Relaxed point defects in NaMg2GaTe4 (Pmn21)

Each is one defect in a periodic cell, named by the atoms that it adds and removes. Nearby atoms may have rearranged, and its site needn't be the most stable one. Unless it was free, the lattice is the bulk crystal's, which may come from another functional.

Na in place of one Ga atom (Ga5Mg12Na7Te24, charge -1, atomic moments summing to 0.6 μB), relaxed in r2SCAN+rVV10:
48
Lattice="0 7.6866 -7.3982 9.4941 0 -7.3982 -9.4941 -7.6866 -7.3982" pbc="T T T"
Te 0.019 -1.848 -19.492
Na -0.011 0.673 -18.122
Te 0.003 -5.902 -16.027
Te -2.582 -2.374 -15.851
Te 2.54 -2.39 -15.87
Te 6.918 5.264 -15.673
Te 4.659 1.241 -15.512
Te -0.038 1.729 -15.451
Te -4.721 1.278 -15.429
Mg -2.368 -4.959 -14.868
Ga -4.715 -1.291 -14.785
Na -0.013 -1.17 -14.688
Mg 2.353 2.581 -14.562
Mg -2.4 2.605 -14.507
Te 1.701 -4.981 -12.21
Te -1.735 -4.938 -12.184
Te 4.684 -1.753 -12.248
Te -4.751 -1.556 -12.165
Te 7.226 2.162 -12.085
Te 4.837 6.1 -12.108
Te 2.218 2.563 -11.788
Te 0.005 -1.046 -11.651
Te -2.289 2.503 -11.726
Mg -7.111 -2.838 -11.259
Na -5.152 1.352 -11.207
Mg 7.174 4.812 -11.231
Na -4.262 -6.396 -11.11
Mg -2.337 -2.465 -11.083
Mg 2.285 -2.536 -11.052
Na 4.658 0.985 -11.006
Ga -0.013 1.476 -10.951
Mg 2.426 5.214 -11.005
Te -2.653 -2.528 -8.302
Te 2.651 -2.517 -8.263
Te 0.008 1.628 -8.335
Te 2.589 5.268 -8.234
Te 4.806 1.245 -8.004
Mg -7.086 -4.981 -7.492
Ga -4.798 -1.318 -7.466
Na -0.013 -1.291 -7.465
Na -0.008 6.697 -7.504
Mg -2.456 2.588 -7.447
Mg 2.429 2.615 -7.356
Ga 4.765 -1.313 -7.313
Te 2.369 2.163 -4.612
Te 0.024 -1.277 -4.382
Ga 0.033 1.296 -3.79
Mg -2.384 -2.5 -3.652

Mg in place of one Te atom (Ga6Mg13Na6Te23, charge +2), relaxed in r2SCAN+rVV10:
48
Lattice="0 7.6866 -7.3982 9.4941 0 -7.3982 -9.4941 -7.6866 -7.3982" pbc="T T T"
Te 0.042 -1.003 -19.024
Ga 0.967 1.748 -18.558
Na -0.158 -0.584 -16.001
Te 0.01 2.327 -15.907
Te 0.028 -6.172 -15.779
Te -2.483 -2.602 -15.607
Te 2.266 -2.596 -15.486
Te -4.539 0.991 -15.536
Te 7.036 5.053 -15.515
Te 4.649 1.054 -15.38
Mg -2.491 -5.316 -14.84
Ga -4.731 -1.476 -14.616
Mg 2.374 2.425 -14.501
Mg -2.385 2.467 -14.499
Mg -0.142 -3.222 -13.974
Te -1.546 -4.938 -12.221
Te 4.691 -1.983 -12.037
Te -4.775 -1.471 -11.997
Te 7.41 2.432 -11.958
Te 4.851 6.094 -11.947
Te -0.009 -1.221 -11.783
Te -2.195 2.407 -11.724
Te 2.26 2.414 -11.738
Na -4.167 -6.373 -11.284
Mg -7.243 -2.515 -11.074
Na 4.881 0.972 -11.122
Na -5.176 1.514 -11.123
Mg 7.3 5.083 -11.094
Mg -2.398 -2.544 -10.98
Ga 0.042 1.365 -10.896
Mg 2.436 5.09 -10.936
Mg 2.336 -2.159 -10.649
Mg -6.842 -5.308 -8.747
Te -2.975 -2.744 -8.267
Te 0.034 1.211 -8.273
Te 2.671 4.974 -8.138
Te 2.726 -2.637 -8.006
Te 4.736 0.996 -8.021
Na -0.177 -1.774 -7.396
Mg -2.375 2.349 -7.365
Ga 4.891 -1.498 -7.162
Ga -4.944 -1.444 -7.218
Mg 2.412 2.338 -7.233
Na 0.132 6.377 -7.235
Te 0.072 -1.277 -4.331
Te 2.31 2.416 -4.316
Ga 0.01 1.239 -3.615
Mg -2.256 -2.604 -3.494

Mg in place of one Te atom (Ga6Mg13Na6Te23, charge +4), relaxed in r2SCAN+rVV10:
48
Lattice="0 7.6866 -7.3982 9.4941 0 -7.3982 -9.4941 -7.6866 -7.3982" pbc="T T T"
Te -0.066 -1.099 -19.362
Ga -0.528 1.145 -18.285
Te 0.082 2.283 -16.108
Te -4.428 0.963 -15.874
Te 0.149 -6.103 -15.601
Te 2.315 -2.503 -15.59
Te 6.857 4.934 -15.561
Te -2.362 -2.54 -15.548
Te 4.771 1.035 -15.306
Na -0.029 -0.414 -14.863
Ga -4.672 -1.384 -14.664
Mg -2.459 2.544 -14.724
Mg 2.567 2.485 -14.561
Mg -0.015 -3.494 -14.108
Te -1.892 -4.869 -12.305
Te -4.794 -1.19 -12.051
Te 4.602 -2.157 -12.044
Te -2.05 2.495 -11.974
Te 4.808 5.996 -11.947
Te -0.032 -1.287 -11.841
Te 2.301 2.324 -11.809
Te 7.419 2.441 -11.814
Na -4.507 -6.435 -11.71
Na 4.928 0.85 -11.25
Mg -7.184 -2.321 -11.087
Mg -2.509 -2.366 -10.964
Ga 0.045 1.337 -11.001
Mg 7.226 5.083 -10.994
Na -4.817 1.745 -10.948
Mg 2.444 4.985 -10.899
Mg 2.339 -1.807 -10.533
Mg -6.722 -5.229 -8.864
Te 0.046 1.328 -8.369
Te -2.822 -2.575 -8.234
Te 4.685 0.901 -8.094
Te 2.769 4.973 -8.114
Te 2.521 -2.552 -7.932
Na 0.044 6.258 -7.781
Mg 6.949 2.35 -7.725
Mg 2.434 2.346 -7.285
Ga -4.918 -1.469 -7.191
Mg -2.306 2.339 -7.231
Ga 4.797 -1.57 -7.141
Na -0.211 -1.425 -7.055
Te 2.227 2.608 -4.368
Te 0.087 -1.217 -4.016
Mg -2.312 -2.603 -3.513
Ga 0.061 1.347 -3.474

Mg in place of one Te atom (Ga6Mg13Na6Te23, charge +3, atomic moments summing to 0.5 μB), relaxed in r2SCAN+rVV10:
48
Lattice="0 7.6866 -7.3982 9.4941 0 -7.3982 -9.4941 -7.6866 -7.3982" pbc="T T T"
Te 0.009 -1.085 -19.062
Ga 0.35 1.515 -18.453
Na -0.112 -0.66 -15.924
Te 0.041 2.27 -15.914
Te 0.068 -6.168 -15.723
Te -2.464 -2.609 -15.569
Te -4.518 0.96 -15.608
Te 2.32 -2.599 -15.479
Te 7.011 5.036 -15.513
Te 4.721 1.037 -15.37
Mg -2.502 -5.353 -14.963
Ga -4.729 -1.474 -14.617
Mg 2.47 2.425 -14.537
Mg -2.435 2.461 -14.545
Mg -0.096 -3.266 -13.973
Te -1.693 -4.903 -12.252
Te 4.688 -2.036 -12.023
Te -4.771 -1.417 -12
Te 4.832 6.093 -11.952
Te 7.437 2.444 -11.933
Te -0.003 -1.224 -11.823
Te 2.291 2.395 -11.779
Te -2.131 2.453 -11.789
Na -4.285 -6.379 -11.355
Na 4.923 0.951 -11.179
Na -4.996 1.54 -11.068
Mg -7.181 -2.487 -11.025
Mg 7.209 5.055 -11.024
Mg -2.401 -2.453 -10.943
Ga 0.065 1.372 -10.945
Mg 2.44 5.066 -10.94
Mg 2.364 -1.925 -10.585
Mg -6.809 -5.309 -8.773
Te 0.057 1.256 -8.32
Te -2.903 -2.713 -8.239
Te 4.715 0.959 -8.07
Te 2.7 4.956 -8.143
Te 2.686 -2.619 -7.986
Na -0.167 -1.639 -7.315
Mg -2.331 2.356 -7.341
Na 0.133 6.334 -7.326
Ga -4.9 -1.451 -7.187
Ga 4.876 -1.514 -7.161
Mg 2.429 2.334 -7.239
Te 0.088 -1.254 -4.268
Te 2.29 2.465 -4.32
Ga 0.028 1.258 -3.566
Mg -2.248 -2.582 -3.483

Ga in place of one Te atom (Ga7Mg12Na6Te23, charge +1), relaxed in r2SCAN+rVV10:
48
Lattice="0 7.6866 -7.3982 9.4941 0 -7.3982 -9.4941 -7.6866 -7.3982" pbc="T T T"
Te -0.023 -1.254 -19.043
Ga 0.54 1.211 -18.143
Te -0.04 -6.059 -15.928
Te 2.591 -2.355 -15.835
Te -2.701 -2.51 -15.716
Te -0.033 1.538 -15.598
Te 6.948 5.204 -15.622
Te 4.744 1.186 -15.513
Te -4.788 1.206 -15.395
Na -0.067 -1.372 -14.863
Mg -2.468 -5.129 -14.846
Ga -4.83 -1.371 -14.739
Mg 2.394 2.437 -14.621
Mg -2.445 2.55 -14.639
Ga 0.98 -4.93 -12.701
Te 4.751 -1.88 -12.244
Te -1.744 -5.054 -12.121
Te -4.774 -1.485 -12.121
Te 7.404 2.434 -12.057
Te 4.759 6.114 -12.081
Te 2.259 2.45 -11.851
Te -2.19 2.482 -11.862
Te -0.004 -1.155 -11.803
Mg -7.155 -2.64 -11.214
Na 4.902 1.042 -11.182
Na -5.048 1.454 -11.222
Na -4.391 -6.404 -11.079
Mg -2.378 -2.504 -11.103
Mg 7.125 5.031 -11.089
Ga 0.019 1.392 -11.016
Mg 2.376 5.117 -10.994
Mg 2.425 -1.9 -10.835
Te 0.023 1.528 -8.407
Te -2.588 -2.569 -8.327
Te 2.64 -2.623 -8.227
Te 2.498 5.168 -8.203
Te 4.736 1.106 -8.11
Mg -7.104 -4.977 -7.747
Ga -4.717 -1.358 -7.46
Na 0.012 -1.315 -7.426
Mg -2.382 2.536 -7.434
Ga 4.768 -1.398 -7.29
Mg 2.422 2.509 -7.344
Na -0.018 6.565 -7.267
Te 2.317 2.366 -4.551
Te 0.039 -1.248 -4.398
Ga 0.068 1.293 -3.742
Mg -2.289 -2.553 -3.594

Ga in place of one Te atom (Ga7Mg12Na6Te23, charge +3), relaxed in r2SCAN+rVV10:
48
Lattice="0 7.6866 -7.3982 9.4941 0 -7.3982 -9.4941 -7.6866 -7.3982" pbc="T T T"
Te -0.081 -1.056 -19.341
Ga -0.583 1.075 -17.973
Te 0.091 -6.09 -15.824
Te 2.488 -2.494 -15.725
Te -4.499 1.086 -15.74
Te -2.51 -2.564 -15.645
Te -0.013 1.532 -15.569
Te 6.771 5.067 -15.606
Te 4.748 1.096 -15.489
Mg -2.412 -5.215 -14.888
Ga -4.683 -1.383 -14.808
Na -0.009 -1.336 -14.554
Mg 2.518 2.491 -14.628
Mg -2.45 2.571 -14.578
Ga 1.213 -6.082 -13.144
Te 4.642 -1.95 -12.174
Te -4.762 -1.394 -12.164
Te -1.572 -4.831 -12.137
Te 4.773 6.191 -11.976
Te 2.286 2.442 -11.864
Te 7.38 2.453 -11.946
Te -2.109 2.556 -11.838
Te -0.035 -1.066 -11.584
Na -4.357 -6.236 -11.543
Na 4.87 0.983 -11.16
Na -4.857 1.523 -11.161
Mg -7.166 -2.343 -11.107
Mg 2.434 5.071 -10.96
Mg 7.104 5.055 -11.035
Mg -2.429 -2.317 -10.934
Ga 0.06 1.47 -10.919
Mg 2.386 -1.857 -10.662
Mg -6.771 -5.166 -8.915
Te 0.077 1.686 -8.311
Te -2.648 -2.559 -8.214
Te 2.638 5.136 -8.172
Te 2.509 -2.538 -8.041
Te 4.778 1.067 -8.022
Na -0.078 6.318 -7.83
Ga -4.828 -1.425 -7.378
Na -0.111 -1.163 -7.345
Mg -2.408 2.452 -7.345
Mg 2.522 2.518 -7.288
Ga 4.718 -1.44 -7.178
Te 2.222 2.578 -4.425
Te 0.043 -1.265 -4.274
Ga 0.027 1.261 -3.73
Mg -2.38 -2.515 -3.568

Ga in place of one Te atom (Ga7Mg12Na6Te23, charge -1), loosely relaxed in r2SCAN+rVV10:
48
Lattice="0 7.6866 -7.3982 9.4941 0 -7.3982 -9.4941 -7.6866 -7.3982" pbc="T T T"
Te -0.022 -1.37 -18.989
Ga 0.695 1.124 -18.166
Te -0.013 -6.069 -16.057
Te -2.625 -2.558 -15.676
Te 6.96 5.266 -15.658
Te -4.695 1.145 -15.579
Te 4.645 1.129 -15.609
Te -0.011 1.406 -15.584
Ga -4.752 -1.363 -14.766
Mg -2.288 -5.149 -14.749
Na 0.052 -1.484 -14.687
Mg -2.401 2.507 -14.688
Mg 2.358 2.499 -14.661
Ga 1.514 -4.832 -12.325
Te 4.68 -1.622 -12.175
Te -1.437 -4.986 -12.096
Te -4.762 -1.567 -12.135
Te 7.219 2.401 -12.103
Te 4.792 6.17 -12.047
Te -2.332 2.535 -11.884
Te 2.149 2.609 -11.883
Te 0.029 -1.022 -11.646
Na -4.302 -6.246 -11.338
Na -5.27 1.406 -11.335
Mg -7.149 -2.708 -11.115
Mg -2.287 -2.484 -11.112
Mg 7.12 4.976 -11.051
Mg 2.328 5.26 -11.052
Mg 2.257 -2.644 -11.03
Na 4.665 1.158 -10.984
Ga -0.078 1.505 -11.023
Te -0.05 1.71 -8.406
Te -6.855 -2.645 -8.339
Te -2.604 -2.579 -8.322
Te 2.521 5.253 -8.252
Te 2.685 -2.572 -8.247
Te 4.796 1.214 -7.935
Na 0.03 -1.222 -7.68
Mg -2.539 2.575 -7.481
Mg -7.116 -5.31 -7.392
Ga -4.766 -1.411 -7.406
Mg 2.394 2.607 -7.381
Ga 4.779 -1.358 -7.273
Na 0.009 6.656 -7.183
Te -0.034 -1.221 -4.563
Te 2.23 2.354 -4.626
Ga -0.058 1.308 -3.837
Mg -2.39 -2.479 -3.68

Ga in place of one Te atom (Ga7Mg12Na6Te23, charge -3), loosely relaxed in r2SCAN+rVV10:
48
Lattice="0 7.6866 -7.3982 9.4941 0 -7.3982 -9.4941 -7.6866 -7.3982" pbc="T T T"
Te -0.036 -1.166 -19.04
Ga 0.133 1.475 -18.187
Te 0.015 -5.964 -15.906
Ga 0.075 2.036 -15.826
Te 2.562 -2.383 -15.682
Te -2.548 -2.272 -15.68
Te -4.697 1.202 -15.659
Te 6.942 5.201 -15.665
Te 4.941 1.202 -15.304
Na 0.052 -0.768 -15.03
Mg -2.378 -4.909 -14.818
Ga -4.78 -1.264 -14.752
Mg -2.282 2.401 -14.744
Mg 2.355 1.824 -14.542
Te 2.222 -5.329 -12.269
Te 4.686 5.92 -12.252
Te -2.023 -5.141 -12.091
Te -4.734 -1.492 -12.118
Te 4.708 -1.685 -12.05
Te 7.366 2.529 -11.973
Te -0.016 -1.168 -11.885
Te -2.136 2.481 -11.896
Te 2.195 2.519 -11.817
Na -4.602 -6.572 -11.457
Mg 2.21 -2.803 -11.166
Mg -2.331 -2.601 -11.083
Mg -7.165 -2.491 -11.081
Mg 7.067 5.185 -11.078
Na 4.797 1.186 -10.989
Ga 0.043 1.319 -10.99
Mg 2.395 5.197 -10.972
Na -4.8 1.346 -10.922
Te 1.791 -3.448 -8.502
Te 0.12 1.445 -8.35
Te -2.672 -2.681 -8.289
Te 2.477 5.322 -8.174
Te 4.854 1.388 -7.988
Ga 4.228 -1.549 -7.749
Mg -7.004 -5.068 -7.573
Na -0.061 -1.418 -7.416
Mg -2.211 2.649 -7.369
Mg 2.512 2.636 -7.42
Ga -4.685 -1.373 -7.306
Na -0.137 6.665 -7.247
Te 2.227 2.549 -4.597
Te 0.032 -1.152 -4.38
Ga 0.044 1.408 -3.696
Mg -2.298 -2.565 -3.582

Ga in place of one Te atom (Ga7Mg12Na6Te23, charge +2, atomic moments summing to 0.5 μB), loosely relaxed in r2SCAN+rVV10:
48
Lattice="0 7.6866 -7.3982 9.4941 0 -7.3982 -9.4941 -7.6866 -7.3982" pbc="T T T"
Te -0.026 -1.141 -19.262
Ga 0.003 1.368 -18.52
Te 0.078 1.836 -15.954
Te 0.024 -6.157 -15.701
Te 2.468 -2.456 -15.676
Te -2.506 -2.465 -15.6
Te 6.884 5.049 -15.638
Te 4.794 1.099 -15.44
Te -4.695 1.175 -15.311
Mg -2.502 -5.15 -14.9
Na -0.016 -0.942 -14.847
Ga -4.72 -1.404 -14.688
Mg 2.491 2.461 -14.675
Mg -2.336 2.556 -14.73
Ga 0.659 -4.398 -13.017
Te 4.711 -2.009 -12.173
Te -2.184 -5.067 -12.099
Te -4.776 -1.405 -12.067
Te 4.78 6.003 -12.066
Te -2.059 2.449 -11.944
Te 2.283 2.37 -11.895
Te 7.434 2.515 -11.921
Te -0.01 -1.226 -11.76
Na 4.94 0.959 -11.279
Na -4.895 1.56 -11.173
Mg -7.175 -2.409 -11.087
Na -4.523 -6.605 -10.988
Mg -2.436 -2.475 -11.025
Ga 0.072 1.351 -10.958
Mg 2.422 5.004 -10.958
Mg 7.187 5.147 -10.987
Mg 2.403 -1.934 -10.728
Mg -6.915 -5.159 -8.784
Te -2.634 -2.547 -8.269
Te 0.087 1.514 -8.337
Te 4.753 1.037 -8.153
Te 2.673 5.049 -8.168
Te 2.598 -2.571 -8.113
Na 0.021 6.288 -7.509
Ga -4.794 -1.443 -7.374
Ga 4.796 -1.44 -7.266
Na -0.056 -1.327 -7.263
Mg -2.341 2.445 -7.314
Mg 2.517 2.427 -7.253
Te 2.275 2.487 -4.349
Te 0.077 -1.231 -4.221
Mg -2.28 -2.625 -3.594
Ga 0.014 1.307 -3.567

Ga in place of one Mg atom (Ga7Mg11Na6Te24, charge -1), relaxed in r2SCAN+rVV10:
48
Lattice="0 7.6866 -7.3982 9.4941 0 -7.3982 -9.4941 -7.6866 -7.3982" pbc="T T T"
Te -0.06 -1.146 -19.157
Ga 0 1.391 -18.381
Te -0.04 -6 -15.844
Te 0.086 1.549 -15.754
Te -2.596 -2.821 -15.692
Te 2.501 -2.088 -15.738
Te 6.951 5.282 -15.697
Te -4.366 0.947 -15.617
Te 4.877 1.241 -15.558
Ga -4.607 -1.472 -14.795
Mg 2.502 2.464 -14.768
Mg -2.451 -5.376 -14.665
Na -0.201 -1.291 -14.729
Mg -2.294 2.506 -14.728
Te 2.01 -5.17 -12.194
Te -4.728 -1.624 -12.168
Te 4.733 -1.562 -12.159
Te 4.725 5.99 -12.148
Te 2.153 2.513 -11.985
Te 7.305 2.504 -12.042
Te -2.201 -5.199 -11.889
Te -2.178 2.518 -11.931
Te -0.009 -1.174 -11.694
Na -4.821 -6.518 -11.19
Na -4.9 1.261 -11.247
Mg 2.346 -2.636 -11.141
Mg -7.169 -2.437 -11.065
Mg -2.368 -2.557 -11.031
Na 4.739 1.259 -11.024
Ga -0.004 1.376 -11.039
Mg 2.303 5.132 -11.043
Mg 7.15 5.102 -11.049
Te 0.023 1.615 -8.424
Te 2.599 -2.609 -8.335
Te -2.622 -2.547 -8.253
Te 2.622 5.178 -8.273
Te 4.637 1.11 -7.989
Ga -6.852 -5.02 -7.693
Na 0.01 -1.252 -7.475
Ga 4.709 -1.439 -7.361
Ga -4.742 -1.283 -7.387
Mg -2.349 2.648 -7.414
Na 0.087 6.575 -7.398
Mg 2.371 2.596 -7.279
Te 2.105 2.582 -4.506
Te 0.002 -1.145 -4.4
Mg -2.35 -2.508 -3.696
Ga -0.067 1.389 -3.615

Mg in place of one Na atom (Ga12Mg25Na11Te48, charge +1), relaxed in r2SCAN+rVV10:
96
Lattice="9.4941 7.6866 -7.3982 -9.4941 7.6866 -7.3982 0 15.3732 7.3982" pbc="T T T"
Te 0.019 14.22 -11.792
Mg -2.316 12.854 -11.065
Mg 2.353 12.852 -11.066
Ga 0.017 16.745 -11.07
Te 0.016 9.235 -8.501
Te 0.02 16.956 -8.452
Te 0.014 24.485 -8.4
Te -2.542 12.822 -8.282
Te 2.607 12.825 -8.286
Te -2.393 20.597 -8.244
Te 2.431 20.596 -8.246
Te -4.73 8.809 -8.09
Te 4.772 8.816 -8.092
Te -4.695 16.512 -8.071
Te 4.747 16.524 -8.071
Mg -7.058 10.204 -7.369
Mg -2.383 10.185 -7.39
Mg 2.421 10.189 -7.402
Mg 7.101 10.216 -7.367
Ga -4.696 13.97 -7.357
Ga 4.758 13.982 -7.359
Na 0.038 14.132 -7.395
Mg -2.354 17.896 -7.364
Mg 2.396 17.894 -7.367
Mg 0.02 21.859 -7.384
Na 0.015 29.543 -7.43
Te -4.728 6.026 -4.77
Te 4.766 6.025 -4.777
Te -4.736 13.72 -4.74
Te 4.781 13.727 -4.74
Te -4.712 21.432 -4.737
Te 4.746 21.421 -4.741
Te -7.317 10.206 -4.576
Te -2.14 10.188 -4.602
Te 2.176 10.195 -4.615
Te 7.342 10.198 -4.572
Te -7.331 17.89 -4.556
Te -2.137 17.874 -4.585
Te 2.159 17.882 -4.59
Te 7.361 17.879 -4.555
Te -2.153 25.6 -4.603
Te 2.184 25.597 -4.6
Te 0.011 21.923 -4.544
Te 0.02 6.531 -4.333
Te 0.02 14.189 -4.343
Na -4.737 16.569 -3.754
Mg -2.321 5.136 -3.67
Mg 2.362 5.132 -3.676
Na -4.731 8.87 -3.738
Na 4.745 8.862 -3.731
Ga 0.022 9.075 -3.661
Mg -7.164 12.833 -3.692
Mg -2.329 12.806 -3.671
Mg 2.375 12.809 -3.68
Mg 7.205 12.828 -3.69
Na 4.749 16.57 -3.75
Mg -7.157 20.536 -3.691
Mg -2.314 20.494 -3.689
Mg 2.34 20.5 -3.693
Mg 7.195 20.528 -3.699
Na -4.738 24.288 -3.73
Na 4.774 24.274 -3.735
Ga 0.013 24.482 -3.717
Ga 0.013 16.726 -3.645
Te 0.019 1.632 -1.063
Te 0.026 9.364 -1.045
Te 0.018 16.931 -1.032
Te 2.652 5.135 -0.898
Te -2.582 5.155 -0.889
Te -2.695 12.819 -0.891
Te 2.758 12.796 -0.903
Te -6.901 20.522 -0.91
Te -2.551 20.518 -0.911
Te 2.597 20.521 -0.919
Te 6.939 20.519 -0.918
Te -4.747 16.533 -0.697
Te 4.779 16.53 -0.701
Na 0.04 6.455 -0.138
Na 0.043 14.031 -0.124
Mg -7.072 17.912 0.022
Mg -2.381 17.891 0.023
Mg 2.416 17.898 0.017
Mg 7.099 17.911 0.02
Ga -4.723 21.653 0.018
Ga 4.767 21.66 0.011
Na 0.026 21.812 0.036
Mg -2.405 10.205 0.05
Mg 2.458 10.191 0.052
Ga -4.805 14.029 0.061
Ga 4.845 14.03 0.064
Te -2.141 17.892 2.802
Te 2.172 17.889 2.795
Te 0.02 6.514 2.924
Te 0.017 14.226 2.951
Ga 0.018 9.006 3.709
Ga 0.015 16.748 3.72

Ga in place of one Mg atom (Ga13Mg23Na12Te48, charge +1), relaxed in r2SCAN+rVV10:
96
Lattice="9.4941 7.6866 -7.3982 -9.4941 7.6866 -7.3982 0 15.3732 7.3982" pbc="T T T"
Te 0.002 14.206 -11.791
Mg -2.346 12.829 -11.082
Mg 2.336 12.82 -11.053
Ga -0.03 16.727 -11.104
Te 0.032 17.019 -8.503
Te -0.036 9.316 -8.439
Te -0.006 24.679 -8.442
Te -2.591 12.842 -8.289
Te 2.585 12.835 -8.278
Te -2.6 20.512 -8.28
Te 2.599 20.516 -8.306
Te 4.774 8.84 -8.066
Te -4.904 8.896 -8.063
Te -4.78 16.468 -8.08
Te 4.748 16.512 -8.078
Mg -2.438 10.24 -7.352
Mg 2.404 10.209 -7.374
Mg 7.101 10.249 -7.357
Ga 4.739 13.981 -7.355
Na 0.005 14.164 -7.433
Mg -2.413 17.884 -7.39
Na -0.001 21.824 -7.432
Na -0.008 29.482 -7.423
Ga -7.107 10.252 -7.346
Ga -4.717 13.964 -7.311
Mg 2.429 17.906 -7.347
Te 4.739 21.433 -4.753
Te -4.759 6.078 -4.732
Te 4.74 6.072 -4.728
Te -7.333 10.222 -4.696
Te -4.732 13.73 -4.717
Te 4.747 13.732 -4.747
Te -4.747 21.431 -4.745
Te -2.162 10.201 -4.584
Te 2.157 10.214 -4.592
Te 7.334 10.226 -4.588
Te -7.335 17.894 -4.585
Te -2.159 17.897 -4.605
Te 2.152 17.899 -4.574
Te 7.336 17.905 -4.586
Te -2.156 25.581 -4.584
Te 2.147 25.581 -4.581
Te 0.017 6.534 -4.354
Te 0.002 14.231 -4.385
Te -0.006 21.906 -4.381
Na -4.741 24.272 -3.762
Mg 2.339 5.132 -3.684
Mg -2.331 5.16 -3.674
Na -4.744 8.919 -3.712
Na 4.741 8.92 -3.724
Ga 0.009 9.074 -3.66
Mg -2.308 12.826 -3.653
Mg 2.331 12.836 -3.668
Mg -7.169 12.883 -3.68
Mg 7.156 12.854 -3.657
Na -4.743 16.603 -3.723
Na 4.748 16.588 -3.735
Ga -0.01 16.758 -3.656
Mg -7.152 20.516 -3.684
Mg -2.339 20.519 -3.674
Mg 2.332 20.527 -3.668
Mg 7.14 20.522 -3.665
Na 4.735 24.277 -3.724
Ga -0.007 24.432 -3.655
Te 0.128 1.627 -1
Te 0.003 9.301 -1.047
Te -0.024 17.025 -1.04
Te -2.59 5.161 -0.896
Te -2.584 12.843 -0.878
Te 2.582 12.848 -0.885
Te -6.939 20.507 -0.892
Te 2.586 20.546 -0.881
Te 6.897 20.534 -0.88
Te -2.635 20.61 -0.875
Te 2.581 5.056 -0.831
Te -4.736 16.53 -0.67
Te 4.749 16.516 -0.684
Na -0.029 6.466 -0.019
Mg -2.41 10.218 0.031
Mg 2.402 10.23 0.033
Ga -4.743 13.991 0.033
Ga 4.742 13.987 0.038
Na -0.002 14.169 -0.018
Mg -7.088 17.882 0.036
Mg 2.413 17.909 -0.004
Mg 7.08 17.904 0.029
Ga 4.743 21.679 0.046
Na 0.001 21.847 -0.014
Mg -2.422 17.95 0.051
Ga -4.83 21.664 0.066
Te 2.193 17.903 2.791
Te -2.135 17.895 2.859
Te -0.008 6.548 3.014
Te -0.001 14.234 3.054
Ga -0.003 9.082 3.742
Ga 0.057 16.766 3.711

Mg in place of one Ga atom (Ga11Mg25Na12Te48, charge -1), relaxed in r2SCAN+rVV10:
96
Lattice="9.4941 7.6866 -7.3982 -9.4941 7.6866 -7.3982 0 15.3732 7.3982" pbc="T T T"
Te 0 14.058 -11.796
Mg -2.306 12.77 -11.089
Mg 2.308 12.77 -11.089
Mg 0 16.711 -11.055
Te 0.002 9.31 -8.453
Te 0.001 24.679 -8.446
Te -2.595 12.828 -8.294
Te 2.596 12.83 -8.295
Te 0 17.009 -8.32
Te -2.599 20.518 -8.296
Te 2.596 20.518 -8.297
Te -4.736 8.816 -8.112
Te 4.739 8.818 -8.113
Te -4.733 16.526 -8.076
Te 4.734 16.526 -8.073
Mg -7.056 10.239 -7.358
Mg -2.418 10.213 -7.374
Mg 2.421 10.215 -7.375
Mg 7.06 10.239 -7.357
Ga -4.742 13.992 -7.365
Ga 4.742 13.991 -7.364
Na 0 14.164 -7.442
Na -0.001 21.814 -7.448
Na -0.002 29.517 -7.393
Mg -2.379 17.897 -7.329
Mg 2.378 17.897 -7.329
Te -4.751 21.411 -4.75
Te 4.751 21.411 -4.751
Te -4.762 6.039 -4.748
Te 4.763 6.038 -4.749
Te -4.722 13.805 -4.748
Te 4.722 13.808 -4.746
Te -7.248 10.242 -4.641
Te -2.159 10.205 -4.585
Te 2.158 10.206 -4.587
Te 7.25 10.244 -4.641
Te -7.349 17.898 -4.593
Te 7.348 17.897 -4.592
Te -2.187 25.502 -4.588
Te 2.186 25.503 -4.589
Te -2.172 17.906 -4.539
Te 2.167 17.908 -4.537
Te 0 6.535 -4.385
Te 0 14.219 -4.373
Te -0.001 21.886 -4.388
Mg -2.344 5.153 -3.683
Mg 2.345 5.153 -3.684
Na -4.763 8.9 -3.736
Na 4.766 8.902 -3.744
Ga 0 9.068 -3.665
Mg -7.123 12.797 -3.706
Mg -2.341 12.837 -3.677
Mg 2.341 12.838 -3.677
Mg 7.122 12.798 -3.704
Na -4.759 16.619 -3.722
Na 4.755 16.624 -3.721
Ga -0.002 16.757 -3.663
Mg -7.164 20.517 -3.671
Mg -2.337 20.526 -3.657
Mg 2.336 20.528 -3.657
Mg 7.163 20.516 -3.672
Na -4.786 24.249 -3.744
Na 4.784 24.251 -3.746
Ga 0 24.419 -3.67
Te 0.002 1.627 -1.042
Te -0.001 9.305 -1.048
Te 0.002 16.993 -1.042
Te -2.591 5.173 -0.908
Te 2.592 5.174 -0.909
Te -2.589 12.839 -0.89
Te 2.588 12.839 -0.89
Te -6.902 20.524 -0.893
Te -2.587 20.53 -0.876
Te 2.588 20.532 -0.876
Te 6.902 20.523 -0.894
Te -4.745 16.515 -0.677
Te 4.746 16.516 -0.676
Na 0 6.453 -0.016
Mg -2.422 10.21 0.022
Mg 2.423 10.21 0.021
Ga -4.756 13.976 0.03
Ga 4.754 13.977 0.031
Na 0 14.146 -0.047
Mg -7.084 17.903 0.031
Mg -2.407 17.903 0.022
Mg 2.409 17.905 0.022
Mg 7.086 17.902 0.032
Ga -4.749 21.674 0.042
Ga 4.751 21.676 0.041
Na 0 21.842 -0.031
Te -2.145 17.9 2.802
Te 2.144 17.9 2.802
Te -0.001 6.516 3.036
Te -0.001 14.222 3.007
Ga 0 9.043 3.735
Ga -0.001 16.749 3.755
